Relaxed structures from a DFT study of one Bi atom on free-standing pristine monolayer 1T-PtSe2

They can include metastable forms and reference structures, such as a clean host or a free molecule. Learned potentials proposed many of the starting structures, and made any amorphous part.

A slab (BiPt16Se32, net moment 1 μB), relaxed in r2SCAN+rVV10:
49
Lattice="14.737 0 0 -7.3685 12.7626 0 0 0 17" pbc="T T F"
Se 6.47 5.864 6.12
Se 10.012 5.904 6.123
Se 8.275 8.912 6.122
Se 4.575 2.639 6.17
Se 8.261 2.643 6.171
Se 11.961 2.634 6.188
Se 0.905 2.652 6.18
Se -0.951 5.83 6.186
Se 2.729 5.836 6.17
Se -2.795 9.024 6.194
Se 0.887 9.027 6.181
Se 4.576 9.026 6.171
Se -4.639 12.218 6.186
Se -0.951 12.211 6.181
Se 2.733 12.216 6.18
Se 6.418 12.236 6.188
Pt 2.751 1.593 7.514
Pt 6.421 1.582 7.499
Pt 10.103 1.583 7.504
Pt 13.794 1.585 7.521
Pt 0.911 4.78 7.513
Pt 4.592 4.78 7.46
Pt 8.251 4.777 7.489
Pt 11.9 4.788 7.47
Pt -0.952 7.961 7.514
Pt 2.737 7.964 7.499
Pt 6.419 7.95 7.489
Pt 10.1 7.961 7.52
Pt 8.253 11.105 7.469
Pt -2.794 11.152 7.513
Pt 0.891 11.152 7.508
Pt 4.579 11.151 7.504
Se 4.585 0.521 8.835
Se 8.261 0.521 8.83
Se 11.946 0.518 8.84
Se 6.414 3.719 8.808
Se 10.093 3.722 8.812
Se -2.802 6.887 8.826
Se 0.9 6.904 8.835
Se 4.584 6.889 8.808
Se 8.248 6.891 8.834
Se -4.65 10.086 8.826
Se -0.951 10.089 8.84
Se 2.738 10.087 8.83
Se 6.427 10.074 8.811
Se 0.924 0.558 8.873
Se -0.898 3.716 8.871
Se 2.732 3.707 8.858
Bi 0.328 2.322 10.88

A slab (BiPt16Se32, net moment 1 μB), relaxed in r2SCAN+rVV10:
49
Lattice="14.737 0 0 -7.3685 12.7626 0 0 0 17" pbc="T T F"
Se 4.668 2.697 6.036
Se 8.3 2.697 6.037
Se 6.483 5.843 6.037
Se 0.961 2.675 6.086
Se 12.005 2.675 6.086
Se -0.885 5.871 6.081
Se 2.794 5.875 6.073
Se 10.172 5.875 6.074
Se -2.728 9.064 6.081
Se 0.957 9.063 6.08
Se 4.648 9.062 6.085
Se 8.318 9.063 6.086
Se -0.886 12.248 6.073
Se -4.573 12.261 6.086
Se 2.802 12.26 6.085
Se 6.483 12.254 6.073
Pt -0.886 1.621 7.405
Pt 2.821 1.631 7.396
Pt 6.483 1.622 7.383
Pt 10.145 1.631 7.396
Pt -2.729 4.809 7.406
Pt 0.959 4.809 7.405
Pt 4.644 4.807 7.383
Pt 8.322 4.807 7.384
Pt -4.57 7.998 7.406
Pt -0.885 7.999 7.407
Pt 2.8 7.998 7.405
Pt 6.483 7.974 7.396
Pt -6.409 11.189 7.405
Pt -2.727 11.192 7.405
Pt 0.955 11.192 7.405
Pt 4.638 11.189 7.404
Se 4.652 0.564 8.722
Se 8.315 0.563 8.723
Se -0.885 3.743 8.733
Se 6.483 3.745 8.711
Se 10.154 3.75 8.723
Se 2.813 3.75 8.722
Se -2.728 6.935 8.732
Se 0.958 6.935 8.732
Se 4.643 6.922 8.723
Se 8.323 6.922 8.723
Se -4.571 10.128 8.733
Se -0.885 10.128 8.732
Se 2.8 10.127 8.732
Se 0.923 0.535 8.769
Se 12.042 0.535 8.769
Se 6.482 10.164 8.769
Bi 6.479 12.251 10.964

A slab (BiPt16Se32, net moment 1 μB), relaxed in r2SCAN+rVV10:
49
Lattice="14.737 0 0 -7.3685 12.7626 0 0 0 17" pbc="T T F"
Se 6.464 5.774 6.429
Se 10.111 5.774 6.428
Se 8.287 8.874 6.379
Se 8.287 2.587 6.528
Se -0.917 5.861 6.513
Se 2.755 5.861 6.513
Se -2.772 9.07 6.538
Se 0.919 9.052 6.54
Se 4.611 9.07 6.539
Se 4.571 2.576 6.566
Se 12.005 2.577 6.566
Se 0.919 2.683 6.649
Se -0.96 12.205 6.593
Se 2.799 12.205 6.593
Se -4.73 12.247 6.811
Se 6.567 12.247 6.812
Pt 8.288 4.733 7.799
Pt 4.613 4.771 7.8
Pt 11.962 4.771 7.8
Pt 6.442 7.899 7.785
Pt 10.133 7.899 7.785
Pt 6.441 1.566 7.897
Pt 10.135 1.566 7.897
Pt 0.919 4.842 7.888
Pt -0.931 7.987 7.853
Pt 2.769 7.987 7.854
Pt 0.919 11.156 7.89
Pt -0.916 1.676 8.035
Pt 2.754 1.676 8.034
Pt 8.288 10.944 8.025
Pt -2.783 11.167 7.951
Pt 4.621 11.167 7.952
Se 8.288 6.849 9.099
Se -2.776 6.876 9.138
Se 4.614 6.876 9.138
Se 8.288 0.52 9.226
Se 6.443 3.722 9.159
Se 10.133 3.722 9.158
Se -0.965 3.873 9.242
Se 2.804 3.873 9.242
Se 0.919 6.959 9.19
Se -0.915 10.087 9.214
Se 2.753 10.087 9.215
Se 4.605 0.536 9.298
Se 11.97 0.536 9.299
Se -4.514 9.916 9.262
Se 6.352 9.916 9.263
Se 0.919 1.434 9.727
Bi -6.451 11.721 10.621

A slab (BiPt16Se32, net moment 1 μB), relaxed in r2SCAN+rVV10:
49
Lattice="14.737 0 0 -7.3685 12.7626 0 0 0 17" pbc="T T F"
Se 8.257 2.697 6.423
Se 6.462 5.806 6.423
Se 4.528 2.616 6.55
Se 11.932 2.711 6.491
Se 10.14 5.856 6.527
Se 0.869 9.012 6.544
Se 4.557 9.028 6.491
Se 8.312 8.981 6.491
Se 2.727 12.198 6.491
Se -0.918 5.812 6.613
Se 2.697 5.808 6.555
Se -2.796 9.065 6.613
Se -0.992 12.198 6.555
Se 6.425 12.22 6.656
Se 0.958 2.519 6.902
Se -4.71 12.336 6.901
Pt 6.457 1.593 7.812
Pt 10.083 1.605 7.764
Pt 4.606 4.799 7.812
Pt 8.279 4.782 7.81
Pt 6.43 7.933 7.764
Pt 2.726 7.953 7.849
Pt 0.88 11.15 7.848
Pt 11.962 4.77 7.902
Pt -0.945 7.965 7.91
Pt 10.11 7.978 7.902
Pt 4.531 11.127 7.869
Pt 13.717 1.546 8.02
Pt 0.908 4.763 7.99
Pt 8.196 11.11 8.02
Pt -2.792 11.171 7.989
Pt 2.904 1.679 8.249
Se 8.286 0.543 9.124
Se 6.449 3.726 9.127
Se 4.611 6.907 9.124
Se 11.771 0.494 9.214
Se 10.088 3.693 9.151
Se -2.792 6.899 9.241
Se 0.908 6.926 9.231
Se 8.24 6.893 9.151
Se 6.311 9.951 9.213
Se -0.918 10.09 9.231
Se 2.701 10.07 9.179
Se 4.817 0.522 9.327
Se -0.973 3.703 9.305
Se 2.859 3.914 9.327
Se -4.65 10.071 9.304
Bi 7.306 12.728 10.086
Se 2.106 1.219 10.577

A slab (BiPt16Se32, net moment 1 μB), relaxed in r2SCAN+rVV10:
49
Lattice="14.737 0 0 -7.3685 12.7626 0 0 0 17" pbc="T T F"
Se 8.237 8.871 6.148
Se 8.265 2.608 6.219
Se 11.876 2.627 6.154
Se 4.689 2.703 6.164
Se -0.957 5.808 6.181
Se 2.772 5.801 6.25
Se 10.06 5.801 6.16
Se -2.776 8.98 6.186
Se 0.921 8.99 6.228
Se -4.644 12.138 6.233
Se -0.927 12.188 6.215
Se 0.832 2.54 6.266
Se 6.402 5.815 6.258
Se 4.591 9.015 6.271
Se 2.764 12.179 6.256
Se 6.471 12.225 6.366
Pt 2.747 1.489 7.505
Pt 6.433 1.551 7.548
Pt 0.859 4.737 7.524
Pt 8.263 4.741 7.536
Pt 11.923 4.752 7.49
Pt -0.943 7.924 7.525
Pt 10.103 7.914 7.497
Pt -2.771 11.099 7.524
Pt 10.097 1.551 7.557
Pt 4.625 4.761 7.619
Pt 2.746 7.933 7.581
Pt 6.436 7.937 7.576
Pt 0.908 11.117 7.557
Pt 4.593 11.133 7.615
Pt 8.301 11.054 7.565
Pt 13.753 1.591 7.683
Se 2.669 3.595 8.742
Se 4.584 0.464 8.848
Se 10.108 3.694 8.842
Se -2.797 6.868 8.835
Se 8.256 0.475 8.893
Se 11.897 0.502 8.945
Se 6.453 3.662 8.908
Se -0.997 3.763 8.876
Se 0.885 6.852 8.867
Se 4.589 6.894 8.942
Se 8.29 6.865 8.875
Se -4.589 10.012 8.862
Se -0.938 10.041 8.864
Se 2.733 10.055 8.907
Se 6.45 10.058 8.926
Bi 0.903 0.584 9.356
Se 2.001 2.927 10.851

A slab (BiPt16Se32, net moment 1 μB), relaxed in r2SCAN+rVV10:
49
Lattice="14.737 0 0 -7.3685 12.7626 0 0 0 17" pbc="T T F"
Se 4.655 2.689 5.798
Se 8.287 2.671 5.795
Se 11.915 2.709 5.773
Se 2.758 5.847 5.846
Se 6.455 5.844 5.795
Se 10.146 5.86 5.807
Se 0.92 9.042 5.843
Se 4.6 9.046 5.828
Se 8.302 8.968 5.774
Se -0.928 12.23 5.847
Se 2.764 12.226 5.828
Se 0.936 2.627 5.942
Se -0.901 5.848 5.853
Se -2.757 9.061 5.854
Se 6.457 12.238 5.899
Se -4.629 12.264 5.944
Pt 6.472 1.607 7.148
Pt 10.124 1.607 7.127
Pt 4.627 4.805 7.147
Pt 8.301 4.794 7.125
Pt 6.451 7.965 7.127
Pt 13.758 1.608 7.211
Pt -2.759 4.79 7.154
Pt 0.931 4.79 7.205
Pt -4.6 7.981 7.155
Pt -0.916 7.982 7.175
Pt 2.764 7.98 7.165
Pt 8.268 11.112 7.213
Pt -2.758 11.177 7.207
Pt 0.922 11.169 7.165
Pt 4.596 11.163 7.176
Pt 2.843 1.645 7.27
Se 4.684 0.547 8.539
Se 8.305 0.542 8.478
Se 11.927 0.535 8.502
Se -0.938 3.743 8.524
Se 6.472 3.739 8.465
Se 10.129 3.727 8.464
Se 2.814 3.788 8.538
Se -2.762 6.914 8.493
Se 0.927 6.925 8.505
Se 4.619 6.924 8.478
Se 8.29 6.911 8.464
Se -4.598 10.08 8.525
Se -0.909 10.106 8.505
Se 2.758 10.102 8.495
Se 6.424 10.062 8.502
Bi 0.952 0.546 8.805
Se 0.572 0.353 11.227

A slab (BiPt16Se32, net moment 1 μB), relaxed in r2SCAN+rVV10:
49
Lattice="14.737 0 0 -7.3685 12.7626 0 0 0 17" pbc="T T F"
Bi -5.197 10.455 6.121
Se 8.312 9.048 8.127
Se -2.793 9.057 8.143
Se -4.601 12.205 8.13
Se 0.9 2.691 8.187
Se 4.561 2.678 8.173
Se 8.259 2.675 8.16
Se 11.948 2.677 8.169
Se -0.943 5.875 8.191
Se 2.722 5.873 8.165
Se 6.408 5.878 8.175
Se 10.11 5.86 8.165
Se 0.887 9.046 8.192
Se 4.567 9.041 8.189
Se -0.941 12.243 8.166
Se 2.734 12.242 8.17
Se 6.419 12.246 8.159
Pt 6.416 1.613 9.486
Pt 10.102 1.612 9.491
Pt 13.789 1.613 9.495
Pt 2.726 1.659 9.529
Pt 0.892 4.814 9.51
Pt 4.574 4.803 9.479
Pt 8.259 4.803 9.486
Pt 11.947 4.8 9.501
Pt -0.935 7.984 9.54
Pt 2.724 7.987 9.511
Pt 6.373 7.975 9.532
Pt 10.121 7.984 9.486
Pt -2.775 11.171 9.488
Pt 0.895 11.182 9.501
Pt 4.576 11.181 9.496
Pt 8.267 11.179 9.479
Se 0.891 0.529 10.811
Se 4.572 0.547 10.814
Se 11.944 0.549 10.819
Se 8.259 0.553 10.819
Se -0.951 3.737 10.828
Se 6.415 3.74 10.806
Se 10.097 3.737 10.819
Se -2.798 6.928 10.83
Se 8.26 6.934 10.814
Se -4.622 10.112 10.82
Se -0.951 10.125 10.83
Se 2.735 10.121 10.829
Se 6.435 10.13 10.812
Se 2.748 3.85 10.875
Se 0.943 6.9 10.88
Se 4.483 6.859 10.878
